Relaxed structures: R-3c LaAlO3(10-14) on Cmcm La3TaO7(001)

2 cells of LaAlO3(10-14) on 2 of La3TaO7(001), with [20-2-1] along [010]; the film is strained by +4.4% and −0.4% in the plane and −0.4% along its normal. The learned potential PET-MAD placed the film on the substrate, for up to three pairs of terminations. DFT then relaxed up to 6 Å on each side of the interface, with the rest of the substrate held and the rest of the film rigid, and the same atoms of each slab alone.

The interface (28 Al, 58 La, 154 O and 10 Ta atoms), relaxed in r2SCAN+rVV10:
250
Lattice="-4.2081 6.2433 0 -9.2628 -6.2433 0 0 0 50.4" pbc="T T F"
O -7.96 -5.176 7.001
O -8.208 -0.805 7.003
O -1.473 -0.805 7.003
La -9.952 0.588 7.044
La -3.217 0.588 7.044
O -5.433 1.067 7.001
O -8.528 2.657 6.969
O -1.793 2.657 6.969
La -8.605 -3.038 7.052
La -6.077 3.206 7.052
O -6.591 -2.692 8.535
O -11.026 -1.144 8.532
O -4.291 -1.144 8.532
O -4.063 3.551 8.535
La -13.363 -0.158 8.737
La -6.628 -0.158 8.737
Ta -4.654 -3.089 8.801
Ta -2.127 3.154 8.801
O -9.451 -3.385 9.173
O -9.322 1.249 9.168
O -2.587 1.249 9.168
O -6.924 2.858 9.173
O -7.805 -0.982 10.739
O -12.157 0.623 10.743
O -5.421 0.623 10.743
O -5.278 5.261 10.739
La -7.554 -3.319 10.784
O -4.929 -2.681 10.775
La -10.088 -0.487 10.786
La -3.353 -0.487 10.786
La -5.027 2.925 10.784
O -2.401 3.562 10.775
O -9.432 -3.503 12.422
O -9.212 1.186 12.422
O -2.477 1.186 12.422
O -6.905 2.741 12.422
Ta -4.631 -3.122 12.689
La -6.736 0 12.689
La 0 0 12.689
Ta -2.104 3.122 12.689
O -6.566 -2.741 12.956
O -10.994 -1.186 12.956
O -4.259 -1.185 12.956
O -4.039 3.503 12.956
O -8.168 -5.273 14.626
La -8.424 -2.955 14.626
O -8.046 -0.651 14.626
O -1.31 -0.651 14.626
La -10.098 0.456 14.626
La -3.362 0.456 14.626
O -5.641 0.97 14.626
O -8.567 2.717 14.626
O -1.831 2.717 14.626
La -5.897 3.288 14.626
O -6.566 -2.741 16.297
O -10.994 -1.186 16.297
O -4.259 -1.185 16.297
O -4.039 3.503 16.297
Ta -4.631 -3.122 16.564
La -6.736 0 16.564
La 0 0 16.564
Ta -2.104 3.122 16.564
O -9.432 -3.503 16.83
O -9.212 1.186 16.83
O -2.477 1.186 16.83
O -6.905 2.741 16.83
La -7.574 -3.288 18.501
O -4.904 -2.717 18.501
O -7.83 -0.97 18.501
La -10.108 -0.456 18.501
La -3.373 -0.456 18.501
O -12.161 0.651 18.501
O -5.425 0.651 18.501
La -5.047 2.955 18.501
O -2.377 3.527 18.501
O -5.303 5.273 18.501
O -2.519 1.263 20.13
O -6.957 2.846 20.132
O -9.428 -3.36 20.219
O -9.339 1.241 20.219
La -13.411 -0.075 20.398
La -6.681 -0.101 20.401
Ta -11.336 -3.084 20.47
Ta -4.674 -3.133 20.472
O -4.266 -1.133 20.637
O -4.077 3.504 20.642
O -6.586 -2.642 20.721
O -11.08 -1.128 20.718
O -1.581 -0.502 22.235
La -3.503 0.642 22.221
O -5.684 1.272 22.23
La -6.008 3.484 22.235
O -8.271 -5.225 22.295
O -8.056 -0.539 22.294
O -1.829 2.644 22.437
O -8.494 2.694 22.439
La -8.361 -2.891 22.535
La -10.182 0.421 22.534
O -5.246 -1.231 23.029
O -3.63 4.399 23.029
O -6.439 -3.845 23.894
O -10.018 -1.716 23.893
La -0.298 0.22 24.032
La -6.829 0.356 24.031
Ta -11.703 -2.609 24.183
Ta -4.981 -2.617 24.186
O -2.695 1.683 24.725
O -7.289 3.108 24.744
O -6.964 -1.737 25.166
O -11.777 -0.441 25.165
O -9.195 -3.922 25.256
O -8.915 0.803 25.256
O -4.549 -0.689 25.371
O -4.4 3.965 25.371
La -7.106 -4.431 26.271
La -9.225 -1.318 26.271
O -5.068 -3.013 26.396
O -11.309 -2.679 26.392
La -2.587 -1.333 26.517
La -4.527 1.902 26.514
Al -10.44 -4.349 26.57
Al -5.883 -1.216 26.601
O -0.572 0.111 26.603
O -6.618 0.572 26.6
Al -8.045 1.806 26.561
Al -3.402 4.999 26.6
O -2.6 1.228 27.699
O -6.896 2.873 27.701
O -7.17 -1.917 27.792
O -11.527 -0.316 27.79
O -9.344 -3.76 27.93
O -9.002 1.01 27.928
O -4.683 -0.73 27.979
O -4.3 4.07 27.981
Al -8.191 -2.816 29.137
Al -10.31 0.293 29.135
La -9.452 -5.941 29.196
O -6.97 -4.263 29.192
La -4.891 -2.869 29.214
La -11.502 -2.783 29.215
O -9.429 -1.38 29.19
O -2.287 -1.111 29.159
La -6.942 0.293 29.193
Al -3.574 0.288 29.179
O -4.843 1.706 29.156
Al -5.658 3.422 29.179
O -7.043 -1.889 30.439
O -11.598 -0.425 30.438
O -2.426 1.249 30.409
O -6.976 2.717 30.41
O -9.217 -3.673 30.58
O -4.558 -0.552 30.601
O -9.129 0.921 30.578
O -4.506 4.017 30.6
Al -10.508 -4.39 31.834
La -7.124 -4.38 31.835
O -4.987 -2.94 31.827
O -11.4 -2.718 31.838
Al -12.613 -1.268 31.834
La -9.262 -1.28 31.834
Al -5.877 -1.268 31.834
La -2.493 -1.258 31.835
O -0.356 0.182 31.827
O -6.769 0.403 31.838
La -4.631 1.841 31.834
Al -7.982 1.853 31.834
O -7.164 -1.99 33.089
O -11.462 -0.337 33.088
O -2.533 1.132 33.089
O -6.831 2.785 33.088
O -9.336 -3.767 33.236
O -4.704 -0.645 33.236
O -9.003 1.007 33.239
O -4.371 4.129 33.239
O -6.976 -4.285 34.496
La -11.54 -2.825 34.493
Al -8.189 -2.835 34.492
La -4.838 -2.847 34.492
O -9.403 -1.385 34.485
O -2.345 -1.164 34.496
Al -10.293 0.286 34.492
La -6.908 0.297 34.493
Al -3.558 0.286 34.492
La -0.207 0.275 34.492
O -4.771 1.737 34.485
Al -5.662 3.408 34.492
O -7.039 -1.904 35.746
O -11.58 -0.435 35.747
O -2.407 1.218 35.746
O -6.949 2.687 35.747
O -9.21 -3.681 35.896
O -4.579 -0.559 35.896
O -9.12 0.91 35.894
O -4.489 4.031 35.894
Al -10.501 -4.402 37.15
O -4.979 -2.952 37.143
Al -12.605 -1.28 37.149
La -9.254 -1.292 37.15
Al -5.869 -1.28 37.15
O -0.347 0.17 37.143
Al -7.974 1.841 37.149
La -4.623 1.83 37.15
La -7.116 -4.392 37.15
O -11.392 -2.73 37.154
La -2.485 -1.27 37.15
O -6.761 0.391 37.154
O -7.204 -2.059 38.333
O -11.388 -0.331 38.335
O -2.572 1.063 38.333
O -6.757 2.791 38.335
O -9.381 -3.784 38.607
O -4.749 -0.662 38.607
O -8.972 1.037 38.608
O -4.34 4.159 38.608
O -7.003 -4.325 39.824
La -4.845 -2.862 39.798
La -11.529 -2.827 39.797
Al -8.179 -2.845 39.808
O -9.363 -1.375 39.818
O -2.371 -1.203 39.824
Al -10.294 0.27 39.809
La -6.898 0.295 39.797
Al -3.548 0.277 39.808
La -0.214 0.26 39.798
O -4.731 1.746 39.818
Al -5.662 3.392 39.809
O -6.944 -1.913 40.882
O -11.62 -0.53 40.884
O -2.313 1.209 40.882
O -6.989 2.591 40.884
O -9.203 -3.642 41.39
O -4.572 -0.52 41.39
O -9.171 0.918 41.393
O -4.539 4.04 41.393
Al -6.078 -1.42 42.397
Al -12.405 -1.146 42.399
Al -1.446 1.702 42.397
Al -7.774 1.976 42.399
La -7.088 -4.399 42.51
O -4.904 -2.925 42.492
O -11.449 -2.797 42.496
La -9.264 -1.326 42.513
La -2.457 -1.278 42.51
O -0.272 0.196 42.492
O -6.817 0.324 42.496
La -4.632 1.795 42.513
O -7.341 -2.233 43.45
O -11.178 -0.279 43.454
O -2.709 0.889 43.45
O -6.547 2.843 43.454

The strained slab of R-3c LaAlO3(10-14) alone (28 Al, 28 La and 84 O atoms), relaxed in r2SCAN+rVV10:
140
Lattice="-4.2081 6.2433 0 -9.2628 -6.2433 0 0 0 32" pbc="T T F"
O -9.048 -3.432 7.035
O -4.417 -0.311 7.035
O -9.41 0.863 7.034
O -4.779 3.984 7.034
La -7.124 -4.349 7.963
O -4.914 -2.863 7.993
O -11.491 -2.758 7.996
La -9.282 -1.264 7.964
La -2.493 -1.228 7.963
O -0.284 0.258 7.992
O -6.859 0.364 7.995
La -4.651 1.858 7.964
Al -10.302 -4.247 8.086
Al -5.67 -1.126 8.086
Al -8.186 1.719 8.086
Al -3.554 4.841 8.086
O -7.176 -2.041 9.084
O -11.407 -0.349 9.081
O -2.544 1.081 9.085
O -6.775 2.772 9.082
O -9.444 -3.755 9.602
O -4.813 -0.633 9.602
O -8.966 1.111 9.602
O -4.335 4.233 9.602
O -7.018 -4.297 10.66
La -11.542 -2.805 10.685
Al -8.201 -2.826 10.676
La -4.849 -2.834 10.686
O -9.373 -1.343 10.654
O -2.387 -1.175 10.66
Al -10.29 0.305 10.677
La -6.91 0.317 10.686
Al -3.57 0.295 10.676
La -0.218 0.288 10.687
O -4.741 1.778 10.655
Al -5.659 3.426 10.677
O -6.991 -1.882 11.871
O -11.617 -0.466 11.87
O -2.36 1.239 11.871
O -6.985 2.655 11.87
O -9.17 -3.613 12.151
O -4.538 -0.491 12.151
O -9.195 0.902 12.151
O -4.564 4.024 12.151
Al -10.505 -4.387 13.342
La -7.121 -4.377 13.342
O -4.984 -2.937 13.335
O -11.397 -2.716 13.346
Al -12.61 -1.266 13.341
La -9.259 -1.277 13.342
Al -5.874 -1.266 13.342
La -2.49 -1.255 13.342
O -0.352 0.184 13.335
O -6.765 0.406 13.346
La -4.628 1.844 13.342
Al -7.978 1.856 13.341
O -7.161 -1.987 14.597
O -11.459 -0.334 14.596
O -2.53 1.134 14.597
O -6.828 2.787 14.596
O -9.333 -3.764 14.743
O -4.701 -0.642 14.743
O -8.999 1.01 14.746
O -4.368 4.132 14.746
O -6.973 -4.282 16.003
La -11.537 -2.822 16
Al -8.186 -2.832 15.999
La -4.835 -2.844 16
O -9.399 -1.382 15.992
O -2.342 -1.161 16.003
Al -10.29 0.289 16
La -6.905 0.3 16
Al -3.555 0.289 15.999
La -0.204 0.278 16
O -4.768 1.739 15.992
Al -5.658 3.411 16
O -7.035 -1.901 17.253
O -11.577 -0.432 17.255
O -2.404 1.221 17.253
O -6.945 2.689 17.255
O -9.207 -3.678 17.404
O -4.576 -0.557 17.404
O -9.117 0.913 17.401
O -4.486 4.034 17.401
Al -10.497 -4.399 18.657
La -7.113 -4.389 18.658
O -4.976 -2.949 18.65
O -11.389 -2.728 18.661
Al -12.602 -1.278 18.657
La -9.251 -1.289 18.657
Al -5.866 -1.278 18.657
La -2.482 -1.267 18.658
O -0.344 0.173 18.65
O -6.757 0.394 18.661
Al -7.97 1.844 18.657
La -4.62 1.832 18.657
O -7.201 -2.056 19.841
O -11.385 -0.328 19.843
O -2.569 1.066 19.841
O -6.754 2.793 19.843
O -9.377 -3.781 20.115
O -4.746 -0.659 20.115
O -8.968 1.04 20.115
O -4.337 4.161 20.115
O -6.999 -4.322 21.331
La -4.842 -2.859 21.305
La -11.526 -2.824 21.304
Al -8.176 -2.842 21.315
O -9.359 -1.372 21.325
O -2.368 -1.2 21.331
Al -10.29 0.273 21.317
La -6.895 0.297 21.304
Al -3.545 0.28 21.315
La -0.21 0.263 21.305
O -4.728 1.749 21.325
Al -5.659 3.394 21.317
O -6.941 -1.91 22.389
O -11.617 -0.527 22.391
O -2.31 1.211 22.389
O -6.986 2.594 22.391
O -9.2 -3.639 22.898
O -4.569 -0.517 22.898
O -9.167 0.921 22.9
O -4.536 4.042 22.9
Al -6.075 -1.417 23.905
Al -12.402 -1.143 23.906
Al -1.443 1.704 23.905
Al -7.771 1.979 23.906
La -7.085 -4.397 24.017
O -4.901 -2.923 23.999
O -11.445 -2.794 24.004
La -9.26 -1.324 24.02
La -2.454 -1.275 24.017
O -0.269 0.199 23.999
O -6.814 0.327 24.004
La -4.629 1.798 24.02
O -7.338 -2.23 24.958
O -11.175 -0.276 24.961
O -2.706 0.891 24.958
O -6.544 2.846 24.961

The interface (28 Al, 58 La, 154 O and 10 Ta atoms), relaxed in r2SCAN+rVV10:
250
Lattice="-4.2081 6.2433 0 -9.2628 -6.2433 0 0 0 50.4" pbc="T T F"
O -7.96 -5.176 7.002
O -8.208 -0.805 7.005
O -1.473 -0.805 7.005
La -9.952 0.588 7.045
La -3.217 0.588 7.045
O -5.433 1.067 7.002
O -8.528 2.657 6.97
O -1.793 2.657 6.97
La -8.605 -3.038 7.053
La -6.077 3.206 7.053
O -6.591 -2.692 8.536
O -11.026 -1.144 8.534
O -4.291 -1.144 8.534
O -4.063 3.551 8.536
La -13.363 -0.158 8.738
La -6.628 -0.158 8.738
Ta -4.654 -3.089 8.803
Ta -2.127 3.154 8.803
O -9.451 -3.385 9.174
O -9.322 1.249 9.169
O -2.587 1.249 9.169
O -6.924 2.858 9.174
O -7.805 -0.982 10.74
O -12.157 0.623 10.745
O -5.421 0.623 10.745
O -5.278 5.261 10.74
La -7.554 -3.319 10.786
O -4.929 -2.681 10.776
La -10.088 -0.487 10.787
La -3.353 -0.487 10.787
La -5.027 2.925 10.786
O -2.401 3.562 10.776
O -9.432 -3.503 12.424
O -9.212 1.186 12.424
O -2.477 1.186 12.424
O -6.905 2.741 12.424
Ta -4.631 -3.122 12.69
La -6.736 0 12.69
La 0 0 12.69
Ta -2.104 3.122 12.69
O -6.566 -2.741 12.957
O -10.994 -1.186 12.957
O -4.259 -1.185 12.957
O -4.039 3.503 12.957
O -8.168 -5.273 14.628
La -8.424 -2.955 14.628
O -8.046 -0.651 14.628
O -1.31 -0.651 14.628
La -10.098 0.456 14.628
La -3.362 0.456 14.628
O -5.641 0.97 14.628
O -8.567 2.717 14.628
O -1.831 2.717 14.628
La -5.897 3.288 14.628
O -6.566 -2.741 16.298
O -10.994 -1.186 16.298
O -4.259 -1.185 16.298
O -4.039 3.503 16.298
Ta -4.631 -3.122 16.565
La -6.736 0 16.565
La 0 0 16.565
Ta -2.104 3.122 16.565
O -9.432 -3.503 16.832
O -9.212 1.186 16.832
O -2.477 1.186 16.832
O -6.905 2.741 16.832
La -7.574 -3.288 18.502
O -4.904 -2.717 18.502
O -7.83 -0.97 18.502
La -10.108 -0.456 18.502
La -3.373 -0.456 18.502
O -12.161 0.651 18.502
O -5.425 0.651 18.502
La -5.047 2.955 18.502
O -2.377 3.527 18.502
O -5.303 5.273 18.502
O -9.484 -3.402 20.134
O -9.287 1.272 20.134
O -2.605 1.247 20.22
O -6.914 2.884 20.221
La -6.656 -0.091 20.405
La -4.154 6.136 20.405
Ta -4.603 -3.086 20.467
Ta -2.147 3.108 20.466
O -6.613 -2.722 20.64
O -10.992 -1.135 20.64
O -4.339 -1.132 20.713
O -4.057 3.598 20.713
O -8.196 -4.971 22.22
La -8.514 -2.762 22.224
O -8.313 -0.511 22.219
La -10.243 0.61 22.223
O -1.347 -0.52 22.277
O -5.746 1.055 22.277
O -10.998 -3.545 22.451
O -8.587 2.62 22.453
La -3.466 0.44 22.555
La -5.84 3.38 22.557
O -6.069 -1.754 22.981
O -12.093 -1.274 22.981
O -3.313 -1.669 23.897
O -3.943 2.445 23.897
La -9.37 -5.874 24.018
La -7.036 0.24 24.017
Ta -4.967 -2.608 24.159
Ta -2.452 3.627 24.158
O -9.798 -3.095 24.762
O -9.439 1.677 24.773
O -5.032 -0.31 25.221
O -2.172 0.872 25.169
O -6.723 2.344 25.169
O -4.558 4.55 25.221
O -6.883 -2.242 25.277
O -11.338 -0.699 25.277
La -2.533 -1.231 26.263
La -4.642 1.888 26.262
O -4.589 -2.618 26.366
O -2.581 3.273 26.362
La -7.068 -4.29 26.5
La -9.368 -1.299 26.497
Al -1.348 1.847 26.522
Al -7.942 1.943 26.517
O -9.157 -5.607 26.579
Al -12.646 -1.167 26.572
Al -5.961 -1.2 26.571
O -7.363 0.141 26.576
O -9.531 -3.339 27.746
O -9.324 1.339 27.748
O -2.358 0.991 27.814
O -6.765 2.556 27.811
O -6.923 -2.183 27.868
O -11.373 -0.645 27.868
O -4.908 -0.322 27.87
O -4.591 4.427 27.87
O -7.423 -4.49 29.136
O -9.049 -1.046 29.141
Al -3.601 0.353 29.115
Al -5.71 3.472 29.115
Al -8.209 -2.757 29.156
La -4.812 -2.729 29.187
O -2.74 -1.335 29.162
Al -10.36 0.333 29.156
La -0.246 0.346 29.17
La -6.961 0.36 29.168
O -4.468 2.041 29.169
La -2.398 3.439 29.188
O -2.328 1.04 30.442
O -6.827 2.555 30.441
O -9.448 -3.396 30.495
O -6.96 -2.109 30.464
O -11.432 -0.576 30.463
O -4.802 -0.294 30.53
O -9.307 1.246 30.496
O -4.663 4.348 30.53
O -9.337 -5.781 31.813
Al -10.552 -4.328 31.81
La -7.201 -4.339 31.81
O -4.705 -2.659 31.813
Al -12.656 -1.206 31.809
La -9.272 -1.194 31.81
Al -5.92 -1.206 31.81
La -2.57 -1.218 31.81
O -7.136 0.247 31.803
Al -8.024 1.915 31.809
La -4.641 1.927 31.81
O -2.504 3.368 31.803
O -7.072 -2.128 33.065
O -11.361 -0.489 33.064
O -2.441 0.994 33.065
O -6.729 2.632 33.064
O -9.534 -3.475 33.211
O -4.902 -0.353 33.211
O -9.192 1.286 33.214
O -4.56 4.408 33.214
La -9.488 -5.871 34.468
O -7.351 -4.43 34.46
Al -8.24 -2.761 34.467
La -4.856 -2.749 34.468
O -2.72 -1.308 34.46
O -9.129 -1.093 34.471
La -6.994 0.349 34.468
Al -10.344 0.361 34.467
Al -3.609 0.36 34.467
O -4.498 2.029 34.471
Al -5.713 3.483 34.467
La -2.362 3.471 34.468
O -6.945 -2.044 35.721
O -11.496 -0.561 35.723
O -2.314 1.078 35.721
O -6.864 2.56 35.723
O -9.407 -3.39 35.872
O -4.776 -0.269 35.872
O -9.326 1.214 35.869
O -4.695 4.335 35.869
O -9.345 -5.769 37.129
Al -10.56 -4.316 37.125
La -7.209 -4.327 37.125
O -4.713 -2.648 37.129
Al -12.664 -1.194 37.125
La -9.28 -1.182 37.126
Al -5.928 -1.194 37.125
La -2.578 -1.206 37.125
O -7.144 0.258 37.118
Al -8.033 1.927 37.125
La -4.649 1.939 37.126
O -2.512 3.38 37.118
O -9.43 -3.398 38.392
O -4.798 -0.276 38.392
O -9.307 1.217 38.392
O -4.676 4.338 38.392
O -6.988 -2.053 38.5
O -11.469 -0.541 38.501
O -2.357 1.069 38.5
O -6.838 2.581 38.501
La -9.498 -5.862 39.775
O -7.339 -4.423 39.791
Al -8.269 -2.773 39.783
La -4.867 -2.74 39.775
O -2.708 -1.301 39.791
O -9.146 -1.102 39.798
Al -3.638 0.348 39.783
Al -10.328 0.378 39.783
La -7.004 0.36 39.776
O -4.515 2.019 39.798
Al -5.697 3.5 39.783
La -2.373 3.482 39.776
O -9.571 -3.535 40.9
O -4.94 -0.413 40.9
O -9.139 1.302 40.899
O -4.507 4.424 40.899
O -7.098 -2.114 41.334
O -11.381 -0.457 41.331
O -2.467 1.008 41.334
O -6.75 2.664 41.331
Al -10.352 -4.17 42.396
Al -5.721 -1.048 42.396
Al -8.256 1.785 42.395
Al -3.624 4.906 42.395
O -9.393 -5.824 42.495
La -7.22 -4.363 42.483
O -4.761 -2.703 42.495
La -9.25 -1.192 42.485
La -2.588 -1.242 42.483
O -7.081 0.275 42.492
La -4.619 1.93 42.485
O -2.449 3.397 42.492
O -9.124 -3.298 43.45
O -4.493 -0.176 43.45
O -9.524 0.97 43.446
O -4.893 4.091 43.446

The strained slab of R-3c LaAlO3(10-14) alone (28 Al, 28 La and 84 O atoms), relaxed in r2SCAN+rVV10:
140
Lattice="-4.2081 6.2433 0 -9.2628 -6.2433 0 0 0 32" pbc="T T F"
O -7.358 -2.222 7.016
O -11.176 -0.255 7.015
O -2.727 0.899 7.016
O -6.544 2.867 7.015
O -9.413 -5.815 7.974
La -7.224 -4.335 7.968
O -4.781 -2.693 7.974
La -9.268 -1.172 7.967
La -2.592 -1.213 7.967
O -7.07 0.302 7.971
La -4.636 1.95 7.967
O -2.439 3.424 7.971
Al -6.13 -1.359 8.064
Al -12.435 -1.07 8.064
Al -1.499 1.763 8.064
Al -7.804 2.052 8.064
O -9.371 -3.417 9.119
O -4.74 -0.295 9.119
O -9.307 1.162 9.117
O -4.676 4.284 9.117
O -6.909 -1.988 9.56
O -11.556 -0.584 9.559
O -2.277 1.134 9.56
O -6.925 2.537 9.559
La -9.48 -5.888 10.684
O -7.329 -4.427 10.657
Al -8.206 -2.754 10.678
La -4.848 -2.767 10.684
O -2.698 -1.306 10.657
O -9.139 -1.107 10.664
Al -10.361 0.334 10.678
La -6.977 0.338 10.684
Al -3.575 0.368 10.678
O -4.507 2.015 10.664
Al -5.729 3.456 10.678
La -2.346 3.46 10.684
O -9.488 -3.474 11.956
O -4.857 -0.353 11.956
O -9.214 1.257 11.955
O -4.583 4.379 11.955
O -7.041 -2.133 12.067
O -11.376 -0.507 12.067
O -2.409 0.989 12.067
O -6.745 2.615 12.067
O -9.33 -5.786 13.346
Al -10.545 -4.333 13.342
La -7.194 -4.344 13.342
O -4.698 -2.664 13.346
Al -12.649 -1.211 13.342
La -9.265 -1.199 13.343
Al -5.913 -1.211 13.342
La -2.563 -1.223 13.342
O -7.129 0.242 13.335
Al -8.018 1.91 13.342
La -4.634 1.922 13.343
O -2.497 3.363 13.335
O -7.065 -2.133 14.598
O -11.354 -0.494 14.596
O -2.434 0.989 14.598
O -6.722 2.627 14.596
O -9.527 -3.48 14.744
O -4.896 -0.358 14.744
O -9.185 1.281 14.746
O -4.553 4.403 14.746
La -9.481 -5.876 16.001
O -7.344 -4.435 15.993
Al -8.233 -2.766 15.999
La -4.849 -2.754 16.001
O -2.713 -1.313 15.993
O -9.122 -1.098 16.004
La -6.987 0.344 16
Al -10.337 0.356 16
Al -3.602 0.355 15.999
O -4.491 2.024 16.004
Al -5.706 3.478 16
La -2.355 3.466 16
O -6.938 -2.049 17.254
O -11.489 -0.566 17.255
O -2.307 1.073 17.254
O -6.857 2.555 17.255
O -9.4 -3.395 17.404
O -4.769 -0.274 17.404
O -9.319 1.209 17.401
O -4.688 4.331 17.401
O -9.338 -5.774 18.662
Al -10.553 -4.321 18.658
La -7.202 -4.332 18.658
O -4.706 -2.653 18.662
Al -12.657 -1.199 18.657
La -9.273 -1.187 18.659
Al -5.921 -1.199 18.658
La -2.571 -1.211 18.658
O -7.137 0.253 18.651
Al -8.025 1.922 18.657
La -4.642 1.934 18.659
O -2.505 3.375 18.651
O -9.423 -3.403 19.925
O -4.791 -0.281 19.925
O -9.3 1.212 19.924
O -4.668 4.333 19.924
O -6.981 -2.058 20.033
O -11.462 -0.546 20.034
O -2.35 1.064 20.033
O -6.831 2.576 20.034
La -9.491 -5.867 21.308
O -7.332 -4.428 21.323
Al -8.262 -2.778 21.316
La -4.86 -2.745 21.308
O -2.701 -1.306 21.323
O -9.139 -1.107 21.331
Al -3.631 0.343 21.316
Al -10.321 0.373 21.315
La -6.997 0.355 21.308
O -4.508 2.014 21.331
Al -5.689 3.495 21.315
La -2.366 3.477 21.308
O -9.564 -3.54 22.433
O -4.933 -0.418 22.433
O -9.132 1.297 22.432
O -4.5 4.419 22.432
O -7.091 -2.119 22.867
O -11.374 -0.462 22.863
O -2.46 1.003 22.867
O -6.742 2.659 22.863
Al -10.345 -4.175 23.929
Al -5.714 -1.053 23.929
Al -8.249 1.78 23.928
Al -3.618 4.901 23.928
O -9.386 -5.83 24.028
La -7.213 -4.368 24.016
O -4.754 -2.708 24.028
La -9.243 -1.197 24.017
La -2.581 -1.247 24.016
O -7.074 0.27 24.025
La -4.612 1.925 24.017
O -2.442 3.392 24.025
O -9.117 -3.303 24.982
O -4.486 -0.181 24.982
O -9.517 0.965 24.979
O -4.886 4.086 24.979
